Relaxed crystal structures

SnC (P-3m1), relaxed in r2SCAN+rVV10:
{"group": "P-3m1", "cell": {"a": 4.202, "c": 18.102}, "sites": [["Sn", "2c", 0, 0, 0.1966], ["Sn", "2c", 0, 0, 0.3542], ["Sn", "2d", "1/3", "2/3", 0.4433], ["C", "6g", 0.3333, 0, 0]]}

SnC (R-3m), relaxed in r2SCAN+rVV10:
{"group": "R-3m", "cell": {"a": 3.541, "c": 18.232}, "sites": [["C", "6c", 0, 0, 0.0426], ["Sn", "6c", 0, 0, 0.4222]]}

SnC (R-3m), relaxed in r2SCAN+rVV10:
{"group": "R-3m", "cell": {"a": 3.551, "c": 35.83}, "sites": [["C", "6c", 0, 0, 0.022], ["Sn", "6c", 0, 0, 0.2888], ["C", "6c", 0, 0, 0.2281], ["Sn", "6c", 0, 0, 0.46]]}

SnC (P-3m1), relaxed in r2SCAN+rVV10:
{"group": "P-3m1", "cell": {"a": 4.849, "c": 91.035}, "sites": [["C", "2d", "1/3", "2/3", 0], ["C", "6i", 0.1667, 0.8333, 0], ["C", "2c", 0, 0, 0.0367], ["C", "6i", 0.5, 0.5, 0.0366], ["C", "2d", "1/3", "2/3", 0.0366], ["C", "6i", 0.8333, 0.1667, 0.0366], ["C", "2d", "1/3", "2/3", 0.0733], ["C", "6i", 0.8334, 0.1666, 0.0734], ["C", "2d", "2/3", "1/3", 0.0734], ["C", "6i", 0.1666, 0.8334, 0.0733], ["Sn", "2c", 0, 0, 0.4844], ["Sn", "2d", "1/3", "2/3", 0.4753], ["Sn", "2d", "1/3", "2/3", 0.444], ["Sn", "2d", "2/3", "1/3", 0.4349], ["Sn", "2d", "2/3", "1/3", 0.4037], ["Sn", "2c", 0, 0, 0.3946], ["Sn", "2c", 0, 0, 0.3633], ["Sn", "2d", "1/3", "2/3", 0.3542], ["Sn", "2d", "1/3", "2/3", 0.3229], ["Sn", "2d", "2/3", "1/3", 0.3138], ["Sn", "2d", "2/3", "1/3", 0.2826], ["Sn", "2c", 0, 0, 0.2735], ["Sn", "2c", 0, 0, 0.2422], ["Sn", "2d", "1/3", "2/3", 0.2331], ["Sn", "2d", "1/3", "2/3", 0.2018], ["Sn", "2d", "2/3", "1/3", 0.1927], ["Sn", "2d", "2/3", "1/3", 0.1614], ["Sn", "2c", 0, 0, 0.1524], ["Sn", "2c", 0, 0, 0.1208], ["Sn", "2d", "1/3", "2/3", 0.1121]]}

SnC (P-1), relaxed in r2SCAN+rVV10:
{"group": "P-1", "cell": {"a": 6.469, "b": 4.274, "c": 56.634, "alpha": 92.32, "beta": 89.87, "gamma": 70.74}, "sites": [["C", "2i", -0.004, 0.0199, 0.0295], ["C", "2i", 0.196, 0.4199, 0.0295], ["C", "2i", 0.396, 0.8199, 0.0295], ["C", "2i", 0.596, 0.2199, 0.0295], ["C", "2i", 0.796, 0.6199, 0.0295], ["C", "2i", -0.004, 0.3527, 0.0295], ["C", "2i", 0.196, 0.7527, 0.0295], ["C", "2i", 0.396, 0.1527, 0.0295], ["C", "2i", 0.596, 0.5527, 0.0295], ["C", "2i", 0.796, 0.9527, 0.0295], ["C", "2i", -0.0106, 0.0574, 0.0887], ["C", "2i", 0.1894, 0.4574, 0.0886], ["C", "2i", 0.3894, 0.8574, 0.0887], ["C", "2i", 0.5894, 0.2573, 0.0886], ["C", "2i", 0.7893, 0.6573, 0.0887], ["C", "2i", -0.0106, 0.7245, 0.0887], ["C", "2i", 0.1894, 0.1245, 0.0887], ["C", "2i", 0.3894, 0.5245, 0.0886], ["C", "2i", 0.5894, 0.9245, 0.0887], ["C", "2i", 0.7894, 0.3244, 0.0886], ["Sn", "2i", 0.2474, 0.761, 0.5186], ["Sn", "2i", 0.7475, 0.7611, 0.5185], ["Sn", "2i", -0.0085, 0.2831, 0.5547], ["Sn", "2i", 0.4925, 0.2827, 0.5547], ["Sn", "2i", 0.4897, 0.8047, 0.5919], ["Sn", "2i", 0.9907, 0.8042, 0.5919], ["Sn", "2i", 0.2289, 0.3221, 0.6282], ["Sn", "2i", 0.7291, 0.3218, 0.628], ["Sn", "2i", 0.226, 0.8442, 0.6652], ["Sn", "2i", 0.7256, 0.8447, 0.6651], ["Sn", "2i", -0.0295, 0.3683, 0.7015], ["Sn", "2i", 0.4724, 0.3684, 0.7015], ["Sn", "2i", 0.4378, 0.9029, 0.7387], ["Sn", "2i", 0.9411, 0.899, 0.7388], ["Sn", "2i", 0.2383, 0.4577, 0.7749], ["Sn", "2i", 0.7371, 0.4587, 0.7745], ["Sn", "2i", 0.1801, 0.9928, 0.8137], ["Sn", "2i", 0.6833, 0.9879, 0.8133], ["Sn", "2i", 0.0153, 0.5676, 0.8477], ["Sn", "2i", 0.517, 0.5642, 0.847]]}

SnC (P21/m), relaxed in r2SCAN+rVV10:
{"group": "P2_1/m", "cell": {"a": 4.317, "b": 4.848, "c": 85.309, "beta": 89.98}, "sites": [["C", "4f", 0.3339, 0, 0], ["C", "2e", 0.1661, 0.25, 0], ["C", "2e", 0.8339, 0.25, 0], ["C", "4f", 0.6626, 0, 0.0392], ["C", "4f", -0.0052, 0, 0.0392], ["C", "2e", 0.4948, 0.25, 0.0392], ["C", "2e", 0.4948, 0.75, 0.0392], ["C", "2e", 0.1626, 0.25, 0.0392], ["C", "2e", 0.1627, 0.75, 0.0392], ["C", "4f", 0.3326, 0, 0.0785], ["C", "4f", 0.6648, 0, 0.0785], ["C", "2e", 0.1647, 0.25, 0.0785], ["C", "2e", 0.1647, 0.75, 0.0785], ["C", "2e", 0.8326, 0.25, 0.0785], ["C", "2e", 0.8326, 0.75, 0.0785], ["Sn", "2e", 0.5001, 0.25, 0.4911], ["Sn", "2e", 0.0003, 0.25, 0.4703], ["Sn", "2e", 0.0005, 0.75, 0.4525], ["Sn", "2e", 0.5006, 0.75, 0.4317], ["Sn", "2e", 0.5008, 0.25, 0.4139], ["Sn", "2e", 0.001, 0.25, 0.3931], ["Sn", "2e", 0.0012, 0.75, 0.3754], ["Sn", "2e", 0.5013, 0.75, 0.3545], ["Sn", "2e", 0.5015, 0.25, 0.3368], ["Sn", "2e", 0.0016, 0.25, 0.3159], ["Sn", "2e", 0.0018, 0.75, 0.2982], ["Sn", "2e", 0.5019, 0.75, 0.2773], ["Sn", "2e", 0.502, 0.25, 0.2596], ["Sn", "2e", 0.0021, 0.25, 0.2387], ["Sn", "2e", 0.0022, 0.75, 0.2209], ["Sn", "2e", 0.5023, 0.75, 0.2], ["Sn", "2e", 0.5024, 0.25, 0.1822], ["Sn", "2e", 0.0025, 0.25, 0.1611], ["Sn", "2e", 0.0026, 0.75, 0.1432], ["Sn", "2e", 0.5027, 0.75, 0.1206]]}

SnC (P21/m), relaxed in r2SCAN+rVV10:
{"group": "P2_1/m", "cell": {"a": 4.312, "b": 4.849, "c": 82.964, "beta": 90.52}, "sites": [["C", "4f", 0.3339, 0, 0], ["C", "2e", 0.1661, 0.25, 0], ["C", "2e", 0.8339, 0.25, 0], ["C", "4f", 0.6575, 0, 0.0403], ["C", "4f", -0.0103, 0, 0.0403], ["C", "2e", 0.4897, 0.25, 0.0403], ["C", "2e", 0.4897, 0.75, 0.0403], ["C", "2e", 0.1575, 0.25, 0.0403], ["C", "2e", 0.1575, 0.75, 0.0403], ["C", "4f", 0.3333, -0.0001, 0.0806], ["C", "4f", 0.6656, -0.0001, 0.0806], ["C", "2e", 0.1654, 0.25, 0.0806], ["C", "2e", 0.1655, 0.75, 0.0806], ["C", "2e", 0.8333, 0.25, 0.0806], ["C", "2e", 0.8334, 0.75, 0.0806], ["Sn", "2e", 0.498, 0.25, 0.4909], ["Sn", "2e", -0.0059, 0.25, 0.4694], ["Sn", "2e", -0.0099, 0.75, 0.4512], ["Sn", "2e", 0.4862, 0.75, 0.4298], ["Sn", "2e", 0.4822, 0.25, 0.4115], ["Sn", "2e", -0.0217, 0.25, 0.3901], ["Sn", "2e", -0.0256, 0.75, 0.3718], ["Sn", "2e", 0.4705, 0.75, 0.3504], ["Sn", "2e", 0.4666, 0.25, 0.3321], ["Sn", "2e", -0.0372, 0.25, 0.3107], ["Sn", "2e", -0.041, 0.75, 0.2924], ["Sn", "2e", 0.4552, 0.75, 0.271], ["Sn", "2e", 0.4512, 0.25, 0.2527], ["Sn", "2e", -0.0526, 0.25, 0.2313], ["Sn", "2e", -0.0553, 0.75, 0.213], ["Sn", "2e", 0.4409, 0.75, 0.1916], ["Sn", "2e", 0.4324, 0.25, 0.1731], ["Sn", "2e", -0.072, 0.25, 0.1499], ["Sn", "2e", -0.0807, 0.75, 0.1276], ["Sn", "2e", 0.4175, 0.25, 0.1225]]}

SnC (P-3m1), relaxed in r2SCAN+rVV10:
{"group": "P-3m1", "cell": {"a": 4.855, "c": 89.856}, "sites": [["C", "2d", "1/3", "2/3", 0], ["C", "6i", 0.1667, 0.8333, 0], ["C", "2c", 0, 0, 0.0371], ["C", "6i", 0.5, 0.5, 0.0371], ["C", "2d", "1/3", "2/3", 0.0371], ["C", "6i", 0.8333, 0.1667, 0.0371], ["C", "2d", "1/3", "2/3", 0.0742], ["C", "6i", 0.8333, 0.1667, 0.0742], ["C", "2d", "2/3", "1/3", 0.0742], ["C", "6i", 0.1667, 0.8333, 0.0742], ["Sn", "2d", "1/3", "2/3", 0.4954], ["Sn", "2d", "1/3", "2/3", 0.4637], ["Sn", "2c", 0, 0, 0.4546], ["Sn", "2c", 0, 0, 0.4229], ["Sn", "2d", "2/3", "1/3", 0.4137], ["Sn", "2d", "2/3", "1/3", 0.382], ["Sn", "2d", "1/3", "2/3", 0.3728], ["Sn", "2d", "1/3", "2/3", 0.3412], ["Sn", "2c", 0, 0, 0.332], ["Sn", "2c", 0, 0, 0.3003], ["Sn", "2d", "2/3", "1/3", 0.2911], ["Sn", "2d", "2/3", "1/3", 0.2595], ["Sn", "2d", "1/3", "2/3", 0.2503], ["Sn", "2d", "1/3", "2/3", 0.2186], ["Sn", "2c", 0, 0, 0.2094], ["Sn", "2c", 0, 0, 0.1777], ["Sn", "2d", "2/3", "1/3", 0.1684], ["Sn", "2d", "2/3", "1/3", 0.1362], ["Sn", "2d", "1/3", "2/3", 0.1223], ["Sn", "2c", 0, 0, 0.1118]]}

Sn (Pm-3m), relaxed in r2SCAN+rVV10:
{"group": "Pm-3m", "cell": {"a": 3.039}, "sites": [["Sn", "1a", 0, 0, 0]]}
